Relaxed structures: Pnma CaZrO3(001) on Cmc21 Sr2Nb2O7(010)

1 cell of CaZrO3(001) on 2 of Sr2Nb2O7(010), with [100] along [001]; the film is strained by −0.9% and −1.0% in the plane and +0.8% along its normal. The learned potential PET-MAD placed the film on the substrate, for up to three pairs of terminations. DFT then relaxed up to 6 Å on each side of the interface, with the rest of the substrate held and the rest of the film rigid, and the same atoms of each slab alone.

The interface (14 Ca, 16 Nb, 98 O, 16 Sr and 14 Zr atoms), relaxed in r2SCAN+rVV10:
158
Lattice="0 5.7132 0 -7.9218 0 0 0 0 60.48" pbc="T T F"
O -7.919 1.044 7.738
O -3.958 1.044 7.738
O -7.919 3.892 8.115
O -3.958 3.892 8.115
Sr -5.94 2.408 8.427
Sr -1.979 2.408 8.427
Nb -7.917 5.456 9.009
Nb -3.957 5.456 9.009
O -5.94 5.666 9.391
O -1.979 5.666 9.391
O -7.92 1.749 10.418
O -3.959 1.749 10.418
O -7.92 4.607 10.963
O -3.959 4.607 10.963
Nb -7.91 2.877 11.874
Nb -3.949 2.877 11.874
Sr -5.936 0.021 12.025
Sr -1.975 0.021 12.025
O -5.94 2.993 12.108
O -1.979 2.993 12.108
O -3.961 1.424 13.215
O 0 1.424 13.215
O -3.961 4.28 13.631
O 0 4.28 13.631
O -5.941 0.142 14.726
O -1.98 0.142 14.726
Sr -5.941 2.875 14.8
Sr -1.98 2.875 14.8
Nb -3.961 0.006 14.977
Nb 0 0.006 14.977
O -3.961 1.74 15.895
O 0 1.74 15.895
O -3.961 4.558 16.397
O 0 4.558 16.397
O -5.941 2.883 17.45
O -1.98 2.883 17.45
Nb -3.961 2.689 17.752
Nb 0 2.689 17.752
O -3.961 1.18 18.764
O 0 1.18 18.764
Sr -5.941 5.352 18.92
Sr -1.98 5.352 18.92
O -3.961 3.9 19.165
O 0 3.9 19.165
O -5.941 1.043 21.006
O -1.98 1.043 21.006
Sr -3.961 2.495 21.252
Sr 0 2.495 21.252
O -5.941 4.036 21.408
O -1.98 4.036 21.408
Nb -5.941 5.546 22.42
Nb -1.98 5.546 22.42
O -3.961 0.026 22.722
O 0 0.026 22.722
O -5.941 1.701 23.774
O -1.98 1.701 23.774
O -5.941 4.597 24.277
O -1.98 4.597 24.277
Nb -5.941 2.863 25.195
Nb -1.98 2.863 25.195
Sr -3.961 0.018 25.371
Sr 0 0.018 25.371
O -3.961 2.998 25.446
O 0 2.998 25.446
O -5.941 1.424 26.541
O -1.98 1.424 26.541
O -5.941 4.28 26.957
O -1.98 4.28 26.957
O -3.959 0.137 28.059
O -0.001 0.136 28.06
Sr -3.956 2.884 28.131
Sr -0.004 2.884 28.131
Nb -5.941 0.022 28.29
Nb -1.98 0.022 28.302
O -1.98 1.746 29.206
O -5.941 1.761 29.182
O -5.94 4.586 29.73
O -1.981 4.598 29.758
O -3.953 2.856 30.768
O -0.006 2.858 30.767
Nb -5.941 2.648 31.097
Nb -1.98 2.647 31.138
Sr -3.949 5.32 31.815
Sr -0.01 5.32 31.816
O -5.941 1.064 31.916
O -1.979 1.077 31.993
O -5.94 3.892 32.47
O -1.98 3.837 32.552
O -3.9 5.502 34.231
O -0.056 5.502 34.231
O -5.938 1.912 34.677
Ca -5.939 4.297 34.769
Ca -1.978 4.329 34.954
Zr -7.856 1.491 35.235
Zr -4.02 1.491 35.235
O -1.977 1.952 35.326
O -7.598 3.424 36.222
O -4.278 3.424 36.221
O -7.567 0.695 36.998
O -4.308 0.695 36.999
O -1.977 4.859 37.274
Ca -5.938 2.026 37.925
Zr -3.942 4.529 37.908
Zr -0.012 4.529 37.91
Ca -1.976 1.409 38.018
O -5.938 4.324 38.513
O -3.488 2.859 39.06
O -0.465 2.859 39.06
O -3.506 5.689 39.633
O -0.455 5.693 39.631
O -5.935 1.444 40.13
Zr -7.917 1.692 40.745
Zr -3.956 1.692 40.746
Ca -1.98 4.266 40.676
Ca -5.93 4.833 40.814
O -1.977 1.938 41.359
O -7.463 3.408 41.857
O -4.41 3.407 41.858
O -7.462 0.551 42.44
O -4.407 0.552 42.442
O -1.978 4.792 42.939
Ca -5.93 1.976 43.485
Ca -1.98 1.41 43.622
Zr -7.918 4.549 43.553
Zr -3.956 4.549 43.553
O -5.936 4.305 44.167
O -3.506 2.833 44.665
O -0.451 2.835 44.666
O -3.506 5.689 45.249
O -0.455 5.693 45.246
O -5.935 1.444 45.746
Ca -1.98 4.266 46.291
Zr -7.917 1.692 46.36
Zr -3.956 1.692 46.361
Ca -5.93 4.833 46.429
O -1.977 1.938 46.974
O -7.463 3.408 47.472
O -4.41 3.407 47.473
O -7.436 0.528 48.029
O -4.438 0.527 48.029
O -1.975 4.785 48.568
Ca -5.937 2 49.051
Ca -1.976 1.389 49.2
Zr -7.915 4.589 49.195
Zr -3.956 4.589 49.197
O -5.936 4.263 49.82
O -3.607 2.719 50.151
O -0.346 2.719 50.151
O -3.588 0.04 50.828
O -0.36 0.04 50.829
O -5.935 1.417 52.005
Zr -3.883 1.957 51.956
Zr -0.067 1.958 51.955
Ca -5.937 4.77 52.053
Ca -1.974 4.827 52.268
O -1.975 1.449 52.628
O -7.855 3.708 52.787
O -4.014 3.709 52.785

The strained slab of Pnma CaZrO3(001) alone (14 Ca, 42 O and 14 Zr atoms), relaxed in r2SCAN+rVV10:
70
Lattice="0 5.7132 0 -7.9218 0 0 0 0 32" pbc="T T F"
O -3.899 5.399 6.767
O -0.052 5.401 6.764
O -5.936 1.948 6.926
Ca -5.937 4.279 7.286
O -1.976 1.97 7.541
Ca -1.973 4.333 7.504
Zr -7.845 1.438 7.594
Zr -4.028 1.437 7.595
O -7.559 3.346 8.726
O -4.319 3.344 8.728
O -7.555 0.668 9.396
O -4.316 0.668 9.398
O -1.976 4.848 9.733
Ca -5.935 2.012 10.345
Zr -7.917 4.524 10.361
Zr -3.956 4.523 10.359
Ca -1.975 1.39 10.51
O -5.937 4.329 10.98
O -3.474 2.864 11.519
O -0.476 2.865 11.519
O -3.505 5.697 12.082
O -0.454 5.701 12.08
O -5.934 1.452 12.579
Ca -1.979 4.273 13.125
Zr -7.916 1.7 13.194
Zr -3.955 1.7 13.195
Ca -5.929 4.84 13.263
O -1.976 1.946 13.808
O -7.462 3.415 14.306
O -4.409 3.415 14.307
O -7.461 0.559 14.889
O -4.406 0.56 14.891
O -1.977 4.8 15.388
Ca -5.929 1.984 15.934
Zr -7.917 4.557 16.002
Zr -3.955 4.557 16.002
Ca -1.979 1.418 16.071
O -5.935 4.312 16.616
O -3.505 2.84 17.114
O -0.45 2.843 17.115
O -3.505 5.697 17.698
O -0.454 5.701 17.695
O -5.934 1.452 18.195
Ca -1.979 4.273 18.74
Zr -7.916 1.7 18.809
Zr -3.955 1.7 18.81
Ca -5.929 4.84 18.878
O -1.976 1.946 19.423
O -7.462 3.415 19.921
O -4.409 3.415 19.922
O -7.435 0.536 20.478
O -4.438 0.534 20.478
O -1.974 4.792 21.017
Ca -5.936 2.008 21.5
Ca -1.975 1.397 21.649
Zr -7.914 4.596 21.644
Zr -3.955 4.596 21.646
O -5.935 4.27 22.269
O -3.605 2.726 22.6
O -0.345 2.726 22.599
O -3.587 0.048 23.277
O -0.359 0.048 23.278
Zr -3.882 1.965 24.405
Zr -0.066 1.966 24.404
O -5.934 1.424 24.454
Ca -5.936 4.778 24.503
Ca -1.973 4.834 24.717
O -1.974 1.456 25.077
O -7.854 3.716 25.236
O -4.013 3.717 25.234
